Relaxed structures: Pnma SrGd2O4(001) on Pmc21 ScAlN2(110) [wurtzite (10-10)]

2 cells of SrGd2O4(001) on 2 of ScAlN2(110), with [010] along [1-10]; the film is strained by −1.7% and −1.8% in the plane and +1.3% along its normal. The learned potential PET-MAD placed the film on the substrate, for up to three pairs of terminations. DFT then relaxed up to 6 Å on each side of the interface, with the rest of the substrate held and the rest of the film rigid, and the same atoms of each slab alone.

The interface (28 Al, 32 Gd, 56 N, 64 O, 28 Sc and 16 Sr atoms), relaxed in r2SCAN+rVV10:
224
Lattice="0 6.7844 0 -9.8678 0 0 0 0 57.6" pbc="T T F"
Sc -7.352 4.677 7.289
Sc -2.418 4.677 7.289
N -5.464 1.122 7.405
N -0.53 1.122 7.405
N -5.371 4.73 7.448
N -0.437 4.73 7.448
Al -7.2 1.223 7.77
Al -2.266 1.223 7.77
N -7.933 6.409 8.221
N -2.999 6.409 8.221
Sc -4.944 2.88 8.278
Sc -0.011 2.88 8.278
Al -9.832 6.357 8.254
Al -4.899 6.357 8.254
N -7.704 2.896 8.383
N -2.77 2.896 8.383
Sc -7.413 6.293 10.248
Sc -2.479 6.293 10.248
N -5.261 6.376 10.217
N -0.327 6.376 10.217
N -5.431 2.754 10.307
N -0.498 2.754 10.307
Al -7.301 2.873 10.3
Al -2.368 2.873 10.3
N -7.898 1.298 11.111
N -2.964 1.298 11.111
Al -9.79 1.21 11.181
Al -4.856 1.21 11.181
Sc -4.944 4.517 11.223
Sc -0.01 4.517 11.223
N -7.71 4.477 11.268
N -2.776 4.477 11.268
Sc -7.404 1.184 13.108
N -5.242 1.225 13.085
Sc -2.47 1.184 13.108
N -0.308 1.225 13.085
N -5.431 4.391 13.212
N -0.497 4.391 13.212
Al -7.309 4.495 13.154
Al -2.375 4.495 13.154
N -7.898 2.951 14.021
N -2.964 2.951 14.021
Al -9.776 2.847 14.079
Al -4.842 2.847 14.079
N -7.709 6.117 14.148
N -2.775 6.117 14.148
Sc -4.937 6.158 14.125
Sc -0.003 6.158 14.125
Sc -7.404 2.81 16.005
Sc -2.47 2.81 16.005
N -5.242 2.852 15.981
N -0.308 2.852 15.981
N -5.431 6.018 16.108
N -0.497 6.018 16.108
Al -7.309 6.121 16.05
Al -2.375 6.121 16.05
N -7.898 4.577 16.917
N -2.964 4.577 16.917
N -7.709 0.959 17.044
Sc -4.937 1 17.021
N -2.775 0.959 17.044
Sc -0.003 1 17.021
Al -9.776 4.473 16.976
Al -4.842 4.473 16.976
Al -7.309 0.963 18.946
Al -2.375 0.963 18.946
Sc -7.404 4.436 18.901
Sc -2.47 4.436 18.901
N -5.242 4.478 18.878
N -0.308 4.478 18.878
N -5.431 0.86 19.005
N -0.497 0.86 19.005
N -7.898 6.203 19.814
N -2.964 6.203 19.814
N -7.709 2.585 19.941
Sc -4.937 2.627 19.917
N -2.775 2.585 19.941
Sc -0.003 2.627 19.917
Al -9.776 6.1 19.872
Al -4.842 6.1 19.872
N -5.257 6.126 21.735
Al -7.315 2.611 21.82
Sc -7.454 6.051 21.803
Sc -2.44 6.071 21.819
N -0.308 6.079 21.789
N -5.411 2.536 21.894
N -0.505 2.498 21.904
Al -2.377 2.585 21.867
N -7.924 1.061 22.636
Al -4.813 0.943 22.665
Sc -4.875 4.333 22.742
Al -9.79 0.94 22.752
N -2.93 1.039 22.775
N -7.779 4.19 22.799
N -2.738 4.21 22.892
Sc -0.081 4.227 22.89
N -5.315 0.989 24.482
Sc -7.456 0.985 24.609
N -0.234 0.924 24.678
Al -7.274 4.242 24.659
N -5.4 4.255 24.709
Sc -2.422 0.896 24.832
Al -2.451 4.221 24.939
N -0.543 4.058 24.959
Al -4.827 2.613 25.139
N -7.601 5.897 25.511
N -7.745 2.741 25.649
Al -9.612 2.512 25.673
Sc -9.687 5.858 25.707
N -2.981 5.87 25.731
Sc -5.076 6.123 25.657
N -3.155 2.629 25.823
O -9.76 2.093 27.428
O -5.319 0.198 27.628
O -9.586 5.561 27.646
Sr -7.181 2.044 28.025
Sr -7.198 5.402 28.076
Gd -3.732 2.124 28.219
Gd -3.66 5.473 28.413
O -5.389 3.747 28.56
O -2.458 3.746 28.725
O -2.51 0.45 28.794
Gd -0.355 3.801 28.834
Gd -0.389 0.46 28.892
O -7.957 0.401 29.82
O -8.037 3.751 29.852
O -0.776 2.129 30.406
O -0.817 5.497 30.38
O -4.091 2.048 30.642
O -4.061 5.502 30.673
Gd -5.511 3.763 31.065
Gd -5.44 0.39 31.351
Gd -8.711 5.48 31.429
Gd -8.691 2.101 31.454
Sr -2.197 0.416 31.656
Sr -2.244 3.792 31.669
O -6.614 2.109 32.229
O -6.63 5.448 32.202
O -9.28 0.388 32.661
O -9.277 3.796 32.671
O -4.487 0.393 33.345
O -4.487 3.785 33.345
O -1.768 2.075 33.784
O -1.768 5.467 33.784
Sr -7.048 0.398 34.143
Sr -7.048 3.79 34.143
Gd -0.458 0.354 34.64
Gd -3.852 2.086 34.626
Gd -0.458 3.746 34.64
Gd -3.852 5.479 34.626
O -8.811 2.102 35.023
O -8.811 5.495 35.023
O -5.869 2.042 35.77
O -5.869 5.435 35.77
O -3.307 0.429 36.193
O -3.307 3.821 36.193
O -0.365 0.366 36.94
O -0.365 3.759 36.94
Gd -5.322 0.381 37.336
Gd -8.717 2.112 37.324
Gd -5.322 3.773 37.336
Gd -8.717 5.504 37.324
Sr -2.128 2.074 37.821
Sr -2.128 5.466 37.821
O -7.408 0.393 38.177
O -7.408 3.785 38.177
O -4.689 2.075 38.62
O -4.689 5.468 38.62
O -9.624 2.076 39.412
O -9.624 5.468 39.412
O -2.474 0.394 39.856
O -2.474 3.786 39.856
Sr -7.061 2.073 40.211
Sr -7.061 5.465 40.211
Gd -0.388 0.381 40.695
Gd -3.784 2.114 40.708
Gd -0.388 3.773 40.695
Gd -3.784 5.506 40.708
O -5.299 0.367 41.093
O -5.299 3.76 41.093
O -8.24 0.428 41.839
O -8.24 3.82 41.839
O -0.933 2.04 42.261
O -0.933 5.432 42.261
O -3.876 2.103 43.008
O -3.876 5.495 43.008
Gd -5.39 0.358 43.393
Gd -8.785 2.087 43.405
Gd -5.39 3.75 43.393
Gd -8.785 5.479 43.405
Sr -2.112 0.395 43.89
Sr -2.112 3.787 43.89
O -6.701 2.076 44.248
O -6.701 5.468 44.248
O -9.422 0.393 44.686
O -9.422 3.786 44.686
O -4.487 0.393 45.482
O -4.487 3.785 45.482
O -1.727 2.089 45.9
O -1.727 5.481 45.9
Sr -6.985 0.396 46.306
Sr -6.985 3.789 46.306
Gd -3.844 2.089 46.727
Gd -3.844 5.481 46.727
Gd -0.475 0.392 46.75
Gd -0.475 3.784 46.75
O -8.803 2.09 47.114
O -8.803 5.482 47.114
O -5.818 2.089 47.849
O -5.818 5.481 47.849
O -3.098 0.393 48.147
O -3.098 3.785 48.147
O -0.273 0.394 49.176
O -0.273 3.786 49.176
Gd -8.461 2.091 49.261
Gd -8.461 5.483 49.261
Gd -5.193 0.394 49.529
Gd -5.193 3.787 49.529
Sr -2.07 2.089 49.683
Sr -2.07 5.481 49.683
O -7.345 0.395 49.938
O -7.345 3.787 49.938
O -4.247 2.09 50.452
O -4.247 5.482 50.452

The strained slab of Pnma SrGd2O4(001) alone (32 Gd, 64 O and 16 Sr atoms), relaxed in r2SCAN+rVV10:
112
Lattice="0 6.7844 0 -9.8678 0 0 0 0 35.84" pbc="T T F"
O -9.081 2.116 6.401
O -9.081 5.508 6.401
O -2.348 0.42 6.818
O -2.348 3.812 6.818
Sr -6.928 2.116 7.196
Sr -6.928 5.508 7.196
Gd -0.211 0.42 7.314
Gd -0.211 3.812 7.314
Gd -3.425 2.116 7.628
Gd -3.425 5.508 7.628
O -5.142 0.42 7.714
O -5.142 3.812 7.714
O -7.955 0.42 8.744
O -7.955 3.812 8.744
O -0.908 2.116 8.998
O -0.908 5.508 8.998
O -3.816 2.117 9.805
O -3.816 5.509 9.805
Gd -5.404 0.42 10.134
Gd -5.404 3.812 10.134
Gd -8.765 2.115 10.17
Gd -8.765 5.508 10.17
Sr -2.054 0.421 10.648
Sr -2.054 3.813 10.648
O -6.654 2.116 11.034
O -6.654 5.508 11.034
O -9.388 0.419 11.455
O -9.388 3.811 11.455
O -4.471 0.421 12.23
O -4.471 3.813 12.23
O -1.752 2.103 12.67
O -1.752 5.495 12.67
Sr -7.032 0.426 13.028
Sr -7.032 3.819 13.028
Gd -0.443 0.382 13.525
Gd -3.837 2.115 13.511
Gd -0.443 3.775 13.525
Gd -3.837 5.507 13.511
O -8.796 2.131 13.909
O -8.796 5.523 13.909
O -5.854 2.071 14.656
O -5.854 5.463 14.656
O -3.292 0.457 15.079
O -3.292 3.849 15.079
O -0.35 0.395 15.825
O -0.35 3.787 15.825
Gd -5.307 0.409 16.222
Gd -8.702 2.14 16.21
Gd -5.307 3.802 16.222
Gd -8.702 5.532 16.21
Sr -2.113 2.102 16.706
Sr -2.113 5.494 16.706
O -7.393 0.421 17.063
O -7.393 3.813 17.063
O -4.674 2.104 17.505
O -4.674 5.496 17.505
O -9.609 2.104 18.298
O -9.609 5.497 18.298
O -2.459 0.422 18.742
O -2.459 3.814 18.742
Sr -7.046 2.101 19.096
Sr -7.046 5.494 19.096
Gd -0.373 0.409 19.581
Gd -3.768 2.142 19.594
Gd -0.373 3.801 19.581
Gd -3.768 5.534 19.594
O -5.284 0.396 19.979
O -5.284 3.788 19.979
O -8.225 0.456 20.724
O -8.225 3.848 20.724
O -0.917 2.068 21.147
O -0.917 5.46 21.147
O -3.861 2.131 21.894
O -3.861 5.524 21.894
Gd -5.375 0.386 22.279
Gd -8.77 2.115 22.29
Gd -5.375 3.778 22.279
Gd -8.77 5.507 22.29
Sr -2.096 0.423 22.776
Sr -2.096 3.815 22.776
O -6.686 2.104 23.133
O -6.686 5.496 23.133
O -9.407 0.422 23.572
O -9.407 3.814 23.572
O -4.471 0.421 24.367
O -4.471 3.813 24.367
O -1.712 2.117 24.785
O -1.712 5.509 24.785
Sr -6.97 0.424 25.192
Sr -6.97 3.817 25.192
Gd -0.46 0.42 25.635
Gd -3.829 2.117 25.612
Gd -0.46 3.812 25.635
Gd -3.829 5.51 25.612
O -8.787 2.118 25.999
O -8.787 5.51 25.999
O -5.803 2.117 26.735
O -5.803 5.51 26.735
O -3.082 0.421 27.032
O -3.082 3.813 27.032
O -0.257 0.422 28.061
Gd -8.446 2.119 28.146
O -0.257 3.814 28.061
Gd -8.446 5.511 28.146
Gd -5.178 0.422 28.415
Gd -5.178 3.815 28.415
Sr -2.055 2.117 28.568
Sr -2.055 5.509 28.568
O -7.33 0.423 28.823
O -7.33 3.815 28.823
O -4.231 2.119 29.337
O -4.231 5.511 29.337
